Relaxed structures: CaHfO3/CaSnO3 on KNbO3(001)

Each layer is strained to the substrate's lattice, and an alloy is one ordered cell. In a superlattice, the layers' middles were held while the interfaces relaxed.

A superlattice of the two layers (Ca24Hf11O72Sn13), relaxed in r2SCAN:
120
Lattice="5.652 0 0 0 5.652 0 0 0 47.4024" pbc="T T T"
Hf 0.007 0.015 0.018
Sn 2.822 2.841 0.018
O 3.968 1.169 0.429
O 4.499 3.989 0.441
O 0.571 0.216 1.999
Ca 5.588 2.583 1.987
O 2.246 3.039 1.989
Ca 2.878 5.401 1.974
O 3.952 1.13 3.553
O 4.523 3.957 3.561
Hf 5.647 0.002 3.988
Hf 2.827 2.825 3.983
O 1.133 1.691 4.417
O 1.688 4.514 4.411
Ca 2.766 0.253 5.971
O 3.406 2.616 5.972
Ca 0.058 3.08 5.972
O 5.069 5.444 5.977
O 1.133 1.691 7.534
O 1.693 4.517 7.534
Hf 0 0 7.965
Hf 2.826 2.826 7.965
O 3.959 1.135 8.397
O 4.519 3.961 8.397
O 0.581 0.21 9.957
Ca 5.594 2.572 9.957
O 2.245 3.036 9.957
Ca 2.884 5.398 9.957
O 3.959 1.135 11.516
O 4.519 3.961 11.516
Hf 0 0 11.948
Hf 2.826 2.826 11.948
O 1.133 1.691 12.38
O 1.693 4.517 12.38
Ca 2.768 0.254 13.939
O 3.407 2.616 13.939
Ca 0.058 3.08 13.939
O 5.071 5.442 13.939
O 1.135 1.693 15.498
O 1.691 4.519 15.498
Hf 5.651 0.004 15.93
Hf 2.827 2.83 15.93
O 3.96 1.14 16.364
O 4.518 3.966 16.364
O 0.58 0.216 17.921
Ca 5.593 2.581 17.929
O 2.247 3.042 17.921
Ca 2.885 5.408 17.929
O 3.961 1.149 19.487
O 4.517 3.975 19.487
Hf 0.006 0.012 19.908
Hf 2.82 2.839 19.908
O 1.12 1.716 20.325
O 1.706 4.542 20.325
Ca 2.768 0.26 21.919
O 3.395 2.619 21.904
Ca 0.058 3.086 21.919
O 5.082 5.446 21.904
O 1.144 1.661 23.436
O 1.682 4.487 23.436
Sn 2.831 2.812 23.866
Sn 5.647 5.638 23.866
O 3.96 1.129 24.293
O 4.518 3.955 24.293
O 0.587 0.209 25.827
Ca 5.59 2.544 25.832
O 2.239 3.034 25.827
Ca 2.888 5.37 25.832
O 3.962 1.138 27.372
O 4.516 3.964 27.372
Sn 2.826 2.819 27.789
Sn 0 5.645 27.789
O 1.135 1.675 28.208
O 1.691 4.501 28.208
Ca 2.764 0.268 29.75
Ca 0.062 3.094 29.75
O 3.41 2.606 29.75
O 5.068 5.432 29.75
O 1.137 1.68 31.292
O 1.689 4.506 31.292
Sn 0 0 31.711
Sn 2.826 2.826 31.711
O 3.963 1.146 32.131
O 4.515 3.972 32.131
O 0.585 0.217 33.673
Ca 5.589 2.554 33.673
O 2.241 3.043 33.673
Ca 2.889 5.38 33.673
O 3.963 1.146 35.215
O 4.515 3.972 35.215
Sn 0 0 35.634
Sn 2.826 2.826 35.634
O 1.137 1.68 36.054
O 1.689 4.506 36.054
Ca 2.763 0.272 37.596
O 3.411 2.609 37.596
Ca 0.063 3.098 37.596
O 5.067 5.435 37.596
O 1.137 1.68 39.138
O 1.691 4.506 39.136
Sn 2.827 2.825 39.558
Sn 0.001 5.651 39.556
O 3.964 1.144 39.976
O 4.518 3.97 39.974
O 0.589 0.215 41.517
Ca 5.594 2.552 41.513
O 2.243 3.044 41.52
Ca 2.892 5.379 41.517
O 3.965 1.143 43.058
O 4.522 3.964 43.053
Sn 2.834 2.824 43.482
Sn 0.002 5.647 43.475
O 1.147 1.673 43.901
O 1.692 4.501 43.909
Ca 2.778 0.275 45.438
O 3.422 2.616 45.447
Ca 0.071 3.092 45.424
O 5.092 5.451 45.432
O 1.145 1.703 46.998
O 1.7 4.525 47.012
